Relaxed structures: amorphous Hf62Al32Nb6 oxide

A learned potential made each cell by melting and quenching, and DFT then relaxed it at 0 K.

A cell of the glass, with its volume free (Al12Hf22Nb2O67), relaxed in r2SCAN+rVV10:
103
Lattice="10.7104 0 0 0 10.7104 0 0 0 10.7104" pbc="T T T"
O 7.408 1.608 0.083
Hf 8.257 4.626 0.111
Al 7.736 8.109 0.137
O 0.005 0.253 0.239
O 1.378 6.398 0.199
Al 9.261 1.373 0.386
O 9.746 3.111 0.405
Hf 0.893 4.437 0.634
O 2.769 3.825 0.71
Al 5.399 5.838 0.72
O 2.525 0.949 0.787
O 9.438 8.009 0.825
O 6.617 7.048 1.08
O 2.069 9.031 1.182
O 7.249 9.477 1.252
O 4.816 0.218 1.381
Al 4.292 3.342 1.543
Al 1.073 10.707 1.678
Hf 6.771 0.678 1.832
O 8.684 1.195 2.18
O 8.021 4.395 2.151
O 4.915 4.933 2.191
Al 3.472 0.832 2.315
O 5.863 2.574 2.317
Al 9.851 8.462 2.521
O 0.625 1.571 2.553
O 4.504 7.757 2.622
O 0.877 4.601 2.678
Hf 6.504 8.283 2.795
O 10.44 10.054 2.831
O 3.362 2.486 2.866
O 0.618 7.579 2.954
Hf 2.618 8.451 3.046
O 2.425 10.48 3.147
Nb 6.616 4.071 3.287
O 8.437 7.913 3.424
Al 9.818 0.99 3.542
O 6.226 10.253 3.539
Hf 1.491 2.856 3.76
O 6.715 6.012 3.756
O 2.727 6.567 3.974
Hf 0.778 6.033 4.204
O 10.163 2.747 4.388
Hf 4.673 6.328 4.448
O 9.548 5.682 4.6
O 7.285 3.213 4.849
O 4.985 4.338 4.814
Al 8.08 6.76 4.843
O 6.027 7.953 4.87
O 3.529 8.987 4.868
O 8.922 0.442 5.013
O 1.681 4.436 5.211
Hf 5.398 9.869 5.361
O 2.063 1.927 5.454
O 4.691 1.083 5.606
Hf 9.118 3.89 5.659
O 0.808 7.633 5.799
O 8.522 7.937 6.135
Hf 5.386 2.942 6.288
O 4.023 6.582 6.311
O 7.774 5.503 6.394
Hf 2.647 8.223 6.559
Al 10.147 8.343 6.709
O 6.767 10.032 6.842
Hf 8.444 0.555 6.866
Hf 2.984 0.743 6.908
Nb 1.763 3.518 6.911
O 9.089 2.442 6.976
O 10.656 4.295 7.156
O 4.216 9.643 7.154
O 1.663 9.916 7.15
O 3.592 2.63 7.335
O 6.685 1.937 7.424
O 9.879 9.929 7.478
O 0.928 1.818 7.663
Hf 7.836 6.889 7.827
O 2.567 4.826 7.93
O 5.43 4.195 7.969
O 9.91 7.218 8.05
O 5.862 7.271 8.123
Hf 4.3 5.872 8.235
O 2.84 7.435 8.373
Hf 5.766 9.395 8.57
Hf 10.027 3.084 8.751
Hf 0.527 0.001 8.882
O 2.748 0.775 9.11
O 9.463 1.153 9.14
O 8.065 3.63 9.111
O 7.585 8.858 9.249
O 5.533 0.551 9.266
Hf 6.244 2.573 9.342
O 0.915 8.763 9.552
O 1.162 3.093 9.745
O 8.206 6.509 9.876
O 10.188 5.109 9.951
Hf 10.409 7.158 9.965
O 4.259 9.226 10.034
Al 2.639 2.322 10.269
O 4.168 6.349 10.304
Hf 2.731 7.922 10.322
Al 4.119 0.299 10.392
O 4.461 2.379 10.558
O 6.22 4.451 10.651

A cell of the glass, with its volume free (Al10Hf22Nb2O64), relaxed in r2SCAN+rVV10:
98
Lattice="10.5895 0 0 0 10.5895 0 0 0 10.5895" pbc="T T T"
O 7.92 2.962 0.059
Hf 8.012 8.921 0.076
O 1.572 5.636 0.363
O 6.459 5.689 0.435
Hf 4.05 8.272 0.367
O 3.437 1.634 0.468
O 0.645 0.51 0.765
Hf 0.634 7.435 0.867
O 1.327 3.01 1.04
O 4.042 4.197 1.036
O 9.639 5.867 1.185
O 2.194 8.772 1.228
O 9.652 8.616 1.28
O 4.61 9.875 1.443
O 4.264 6.831 1.646
Al 5.267 5.355 1.812
O 6.071 1.268 1.886
Al 0.073 1.72 1.902
O 9.648 3.239 1.953
Hf 7.73 2.452 2.098
Hf 0.495 4.686 2.072
Hf 3.094 2.774 2.233
O 7.401 9.206 2.213
O 9.106 0.838 2.324
O 6.453 4.071 2.353
O 1.139 6.629 2.736
Al 2.378 9.506 2.864
O 2.289 4.4 3.019
Hf 5.802 10.092 3.032
Hf 9.254 9.508 3.084
O 1.342 1.709 3.208
O 0.734 9.766 3.52
O 4.81 5.591 3.762
O 4.381 2.698 3.888
Hf 2.735 6.187 3.942
O 2.993 8.202 3.857
O 3.663 10.515 3.877
O 10.194 4.781 4.021
O 7.718 2.821 4.133
O 7.312 5.912 4.219
O 9.535 7.739 4.322
Hf 6.027 3.933 4.382
Al 9.025 6.057 4.428
O 5.641 8.545 4.462
O 6.162 0.526 4.707
O 9.068 10.483 4.819
Hf 0.628 0.812 4.944
Al 4.01 8.931 5.109
O 2.899 4.693 5.444
Hf 4.324 1.375 5.474
O 9.836 2.168 5.475
Hf 5.982 6.777 5.466
Al 0.208 8.189 5.51
Al 9.964 3.906 5.551
O 1.451 6.919 5.583
Hf 7.866 1.304 5.724
O 2.199 1.859 5.795
O 6.036 2.458 6.016
O 4.045 7.305 6.05
O 9.025 5.32 6.115
O 5.787 4.871 6.247
O 0.741 9.773 6.173
O 3.974 10.14 6.456
Nb 2.518 3.669 6.847
O 0.528 3.827 6.885
Al 2.572 6.931 6.983
O 9.917 7.879 7.065
O 4.066 2.651 7.245
O 6.891 7.138 7.26
O 7.816 0.276 7.387
O 7.991 2.812 7.497
Nb 6.121 3.475 7.787
Hf 8.816 6.388 7.822
O 2.533 5.429 7.866
O 2.303 8.39 7.87
Al 3.2 9.872 8.019
Hf 0.291 9.258 8.293
O 1.757 0.195 8.544
Al 0.143 3.633 8.594
O 7.325 4.958 8.615
O 4.947 4.599 8.904
Hf 8.248 1.287 9.022
O 5.975 1.981 9.023
O 1.923 3.389 9.012
O 9.801 5.008 9.059
O 10.237 2.065 9.166
Hf 6.008 6.515 9.183
O 9.305 9.971 9.348
O 4.21 9.993 9.43
O 3.975 6.831 9.496
O 0.433 7.798 9.547
O 8.185 7.1 9.646
Hf 3.113 4.975 9.897
Hf 1.599 1.515 10.064
O 6.052 8.246 10.313
O 7.177 0.147 10.38
Hf 5.229 0.758 10.563
Hf 8.298 4.939 10.578

A cell of the glass, with its volume free (Al12Hf21Nb2O65), relaxed in r2SCAN+rVV10:
100
Lattice="10.5823 0 0 0 10.5823 0 0 0 10.5823" pbc="T T T"
Hf 7.03 1.761 0.005
Nb 4.096 10.335 0.22
O 2.876 3.807 0.304
Hf 1.397 5.215 0.287
O 4.455 1.912 0.452
O 2.884 6.638 0.564
O 7.873 3.531 0.796
O 6.725 7.378 0.751
Hf 4.927 6.543 0.86
O 9.569 8.789 0.877
O 2.612 9.631 1.498
Al 9.337 10.533 1.514
O 10.505 1.26 1.649
O 0.079 4.018 1.575
O 0.356 6.48 1.617
Hf 0.947 8.43 1.828
O 5.295 4.725 1.877
Hf 8.097 7.767 1.999
O 6.777 1.763 2.055
Hf 3.788 3.311 2.114
O 4.894 10.134 2.122
O 8.148 5.645 2.224
O 7.834 9.911 2.301
Hf 7.107 3.832 2.67
O 4.588 7.479 2.728
Al 6.396 0.182 2.77
Hf 0.738 2.499 2.82
O 2.409 4.483 2.898
Al 3.606 9.026 2.886
O 2.674 1.799 3.037
Hf 9.949 5.311 3.039
O 10.403 9.721 3.011
O 2.095 7.915 3.444
O 5.07 2.794 3.684
O 7.052 7.891 3.719
O 8.798 3.59 3.777
O 9.571 7.208 3.769
O 5.86 0.308 4.433
O 0.49 4.197 4.436
O 6.466 4.988 4.384
Hf 5.468 6.807 4.4
O 3.245 9.915 4.398
O 10.538 1.579 4.463
Al 10.227 10.448 4.613
Hf 3.843 1.177 4.692
Al 2.227 4.87 4.707
O 3.961 5.473 4.881
Hf 8.471 8.049 5.205
O 8.549 10.082 5.304
O 3.025 3.312 5.417
Hf 5.107 3.884 5.412
Hf 2.236 8.18 5.468
O 4.328 7.991 5.574
O 0.721 9.617 5.718
Hf 9.757 3.026 5.774
O 1.551 6.251 5.823
Hf 6.784 0.66 6.203
O 7.736 2.529 6.167
O 6.808 7.334 6.219
O 5.145 1.959 6.253
O 2.572 1.039 6.364
O 9.447 7.159 6.676
O 0.877 3.841 6.948
O 9.077 4.604 6.971
O 10.175 1.44 7.115
O 5.834 4.85 7.137
Al 5.306 8.07 7.092
O 5.738 9.806 7.21
Nb 2.337 2.76 7.314
O 2.028 8.602 7.518
Hf 0.252 5.777 7.64
Hf 1.321 10.506 7.625
Hf 7.376 3.683 7.857
O 4.043 7.009 7.871
O 7.632 0.533 8.095
O 3.654 3.815 8.203
Al 4.533 5.414 8.221
Hf 7.984 6.96 8.23
O 6.221 7.849 8.625
Al 9.258 0.978 8.706
O 1.76 1.741 8.681
Al 6.767 9.622 8.802
O 1.851 6.03 8.898
O 10.416 10.192 8.887
O 8.322 8.787 9.046
O 8.646 2.663 9.143
O 9.889 6.953 9.059
O 5.988 2.84 9.159
O 7.85 5.175 9.21
Hf 2.748 7.872 9.348
O 2.963 10.181 9.322
O 10.57 4.551 9.549
Al 9.99 8.633 9.688
Al 4.38 3.374 9.869
O 4.931 5.167 9.888
O 5.948 10.535 10.114
Al 9.007 4.12 10.175
O 1.085 8.404 10.313
O 8.648 0.613 10.536
O 4.406 8.447 10.487

A cell of the glass, with its volume free (Al12Hf22Nb2O67), relaxed in r2SCAN+rVV10:
103
Lattice="10.6521 0 0 0 10.6521 0 0 0 10.6521" pbc="T T T"
O 2.331 1.665 0.031
O 7.529 0.742 0.108
O 7.845 8.459 0.19
O 10.298 1.609 0.318
O 5.48 5.347 0.356
O 4.726 1.802 0.533
O 0.358 4.469 0.542
Hf 6.037 3.398 0.641
Al 9.551 8.542 0.654
Hf 6.518 7.088 0.807
O 0.772 8.425 0.812
O 8.073 5.543 1.086
Al 5.989 0.395 1.22
O 2.913 3.821 1.356
O 4.744 7.71 1.479
Hf 3.912 5.575 1.733
O 9.613 10.096 1.748
O 1.413 0.119 1.964
Al 10.522 1.156 2.001
Hf 3.06 1.664 2.001
O 1.829 6.126 1.964
O 4.304 0.021 2.203
O 6.568 1.971 2.202
Al 1.239 4.314 2.233
O 9.498 7.506 2.301
O 5.4 4.236 2.477
O 6.681 9.838 2.488
O 1.058 2.463 2.594
O 6.763 6.714 2.795
Hf 0.807 8.79 2.823
Nb 8.727 5.872 2.891
O 10.132 4.682 2.982
Hf 4.572 8.881 3.084
O 9.42 1.609 3.313
O 2.649 8.64 3.492
Hf 8.333 10.536 3.455
O 4 2.375 3.724
O 4.113 6.456 3.677
O 2.093 4.388 3.849
Hf 6.002 2.868 3.908
O 10.21 9.662 4.125
O 7.447 4.455 4.27
O 0.508 7.237 4.251
Hf 0.167 2.565 4.631
Hf 5.979 6.169 4.585
O 6.793 0.977 4.743
Hf 2.264 6.329 4.675
O 8.305 6.597 4.749
O 5.608 8.312 4.843
Al 3.221 3.469 5.044
O 4.97 4.438 5.144
O 7.959 9.36 5.121
Hf 9.629 8.07 5.297
O 1.987 2.081 5.439
O 4.342 10.481 5.424
O 10.097 3.984 5.695
Nb 6.188 10.046 5.72
O 10.102 1.222 5.867
O 2.425 4.739 6.13
Hf 8.515 4.915 6.202
O 2.538 7.369 6.252
O 4.333 2.567 6.458
Hf 3.161 0.884 6.604
O 6.473 6.056 6.647
O 9.89 6.506 6.668
O 7.288 3.511 6.918
O 10.264 8.994 6.936
O 1.874 10.087 7.096
Hf 5.449 3.982 7.309
Hf 10.327 0.255 7.486
Al 2.326 8.448 7.545
O 6.301 10.119 7.533
Al 2.474 4.777 7.848
O 4.106 5.466 8.045
Al 7.08 6.852 8.082
O 8.043 8.284 8.057
O 3.938 8.404 8.339
Hf 9.957 7.543 8.367
O 3.988 0.718 8.5
O 8.63 0.761 8.492
O 8.354 5.667 8.478
O 2.691 3.14 8.582
O 0.875 1.083 8.8
O 1.295 7.72 8.797
O 1.126 5.096 8.956
O 9.781 3.179 9.053
Al 4.296 6.827 9.102
O 5.325 3.21 9.229
Hf 7.471 9.897 9.339
O 5.993 7.157 9.374
Al 4.207 9.838 9.361
Al 3.878 2.139 9.566
O 9.94 9.455 9.654
Hf 1.008 2.99 9.757
Al 8.755 1.833 9.97
Hf 9.18 4.807 10.122
O 9.881 6.808 10.304
O 2.79 9.676 10.298
O 5.64 9.918 10.336
O 3.259 6.421 10.446
Hf 1.091 10.437 10.488
O 7.897 3.307 10.598
Hf 1.301 6.498 10.629

A cell of the glass, with its volume free (Al10Hf22Nb2O64), relaxed in r2SCAN+rVV10:
98
Lattice="10.6456 0 0 0 10.6456 0 0 0 10.6456" pbc="T T T"
Hf 9.09 6.814 0.024
Al 4.199 2.671 0.222
Hf 6.833 1.647 0.465
O 5.729 5.856 0.538
Hf 1.73 8.885 0.607
O 4.771 0.936 0.717
Hf 9.843 3.844 0.683
O 10.615 5.738 0.716
O 1.809 0.274 0.95
Al 1.363 1.966 1.065
O 3.678 9.253 1.236
O 5.609 3.093 1.461
Hf 2.328 5.391 1.49
O 10.566 9.184 1.488
O 10.411 2 1.743
O 2.965 2.378 1.68
O 8.359 7.611 1.674
Al 5.456 4.761 1.799
O 1.898 7.329 2.041
O 7.802 1.151 2.086
O 0.972 4.264 2.322
Hf 3.418 0.456 2.41
O 8.923 3.975 2.483
O 3.983 5.369 2.629
Nb 9.457 8.637 2.841
Hf 9.202 1.768 3.282
O 6.339 5.11 3.278
O 2.231 9.584 3.395
O 5.076 10.586 3.369
O 10.348 7.327 3.719
Nb 2.71 7.878 3.731
Al 7.79 4.362 3.756
O 4.645 7.716 3.754
O 9.637 10.486 3.863
Hf 0.097 5.079 3.989
O 1.955 5.937 4.16
Al 5.079 5.991 4.15
O 7.9 8.644 4.208
O 7.738 2.769 4.436
O 2.494 1.292 4.48
O 0.016 3.073 4.54
O 8.784 5.47 4.621
Hf 5.925 9.317 4.59
O 7.004 0.328 5.273
O 6.349 6.608 5.433
O 4.216 5.345 5.577
O 2.539 7.84 5.62
Al 3.632 0.672 5.686
Hf 8.313 7.08 5.748
O 4.318 9.697 5.712
Hf 1.158 2.09 5.842
Hf 8.765 10.161 5.76
Hf 6.558 2.239 6.028
O 0.334 5.475 6.043
O 4.679 1.94 6.079
O 9.978 1.092 6.247
Hf 2.37 5.833 6.275
O 9.804 8.501 6.32
O 2.136 3.697 6.632
O 7.132 8.752 6.557
O 6.526 4.152 6.658
Al 5.534 5.734 6.788
O 2.402 0.284 6.972
Hf 3.37 8.874 7.344
Al 10.006 5.058 7.457
O 8.69 6.186 7.453
O 4.467 7.241 7.486
O 7.456 1.886 7.751
O 9.256 3.545 7.793
O 1.509 7.795 7.794
O 8.672 10.3 7.919
O 0.889 2.101 8.018
O 4.984 9.955 8.174
Hf 9.482 1.561 8.319
O 2.925 5.507 8.314
Hf 10.245 8.839 8.303
O 6.008 5.519 8.503
Hf 6.911 9.237 8.511
Al 1.956 0.654 8.699
Hf 7.266 3.875 8.672
Hf 2.095 3.653 8.794
O 0.53 5.204 8.768
O 0.289 10.588 9.003
Al 1.539 6.628 9.129
O 8.529 8.154 9.241
O 3.077 1.923 9.435
O 2.729 9.678 9.359
O 5.819 2.9 9.678
Hf 4.652 6.355 9.686
O 0.296 7.777 9.942
O 5.61 8.155 9.855
O 8.594 2.362 10.138
O 6.722 10.556 10.07
O 8.395 4.973 10.209
Hf 4.658 9.924 10.227
O 0.881 3.104 10.423
O 2.707 6.957 10.429
O 3.374 4.357 10.567

A cell of the glass, with its volume free (Al11Hf21Nb3O66), relaxed in r2SCAN+rVV10:
101
Lattice="10.6166 0 0 0 10.6166 0 0 0 10.6166" pbc="T T T"
O 5.91 3.339 0.016
O 6.509 7.961 0.084
O 0.661 1.997 0.192
O 0.879 6.905 0.198
O 4.727 10.038 0.207
Hf 2.553 3.106 0.401
Nb 5.667 1.389 0.466
Al 3.164 9.055 0.587
O 7.063 0.121 0.888
Al 7.767 6.88 0.91
O 3.922 1.649 1.027
O 7.071 5.261 1.005
Al 10.439 3.468 1.082
O 1.514 9.386 1.263
O 9.343 7.723 1.516
O 9.999 0.146 1.672
O 3.736 4.203 1.702
O 9.989 5.064 1.732
Hf 6.004 9.068 1.7
Al 0.31 6.547 1.903
Hf 5.734 4.152 2.097
O 4.08 8.554 2.131
O 6.611 2.205 2.207
O 1.409 3.29 2.312
Hf 8.335 0.981 2.488
O 7.055 7.422 2.513
O 9.516 2.785 2.59
O 1.941 6.23 2.699
Al 0.765 9.897 2.743
O 4.962 5.937 3.121
O 7.46 9.814 3.117
Nb 8.785 8.243 3.395
O 1.541 0.669 3.489
Hf 2.844 4.316 3.502
O 7.168 4.801 3.543
Hf 9.186 4.678 3.624
O 9.853 6.593 3.641
Hf 3.247 7.481 3.748
O 1.839 8.861 3.78
O 4.732 3.347 3.856
O 10.07 9.398 3.863
Hf 0.39 2.165 4.119
O 9.084 1.185 4.398
Nb 6.327 6.347 4.402
O 5.306 8.038 4.476
O 0.097 4.085 4.775
O 4.205 0.162 4.853
O 2.353 2.842 4.898
O 3.238 5.739 4.935
O 7.863 7.693 5.037
Hf 5.351 1.907 5.117
Hf 2.233 10.291 5.245
O 7.18 2.595 5.532
O 8.586 4.97 5.701
O 6.565 0.185 5.791
O 1.058 6.644 5.765
O 3.245 8.468 5.759
O 0.709 1.104 5.919
Al 8.176 1.009 5.973
O 5.665 5.716 5.995
Hf 5.231 9.318 6.064
Al 3.968 5.698 6.502
Hf 10.419 5.447 6.585
Al 8.254 8.355 6.698
O 8.939 10.032 6.658
O 4.603 2.353 6.83
Al 8.003 3.622 6.787
O 1.076 9.258 6.819
Hf 2.414 2.573 6.883
Al 1.93 7.693 6.863
O 2.86 0.563 7.062
Al 10.57 10.571 7.135
O 8.99 2.13 7.213
O 6.61 8.214 7.331
O 0.828 3.747 7.417
O 3.427 4.328 7.365
O 9.361 7.223 7.407
O 3.482 6.886 7.747
O 4.583 9.336 8.005
O 6.788 3.596 8.07
O 9.126 4.52 8.186
O 1.024 6.647 8.243
O 0.241 0.909 8.586
Hf 4.863 3.519 8.649
Hf 3.746 0.316 8.818
Hf 10.28 2.866 8.835
O 2.982 2.282 9.042
O 5.768 5.669 8.992
Hf 5.35 7.588 8.994
O 5.471 1.42 9.186
Hf 10.062 7.392 9.346
O 9.893 9.288 9.558
Hf 7.595 4.566 9.711
Hf 2.349 6.058 9.652
O 2.318 10.009 9.788
O 3.575 4.542 9.941
O 8.494 6.394 9.968
O 0.994 4.304 10.242
O 3.607 7.567 10.245
O 9.009 3.219 10.457
Hf 0.464 10.579 10.479
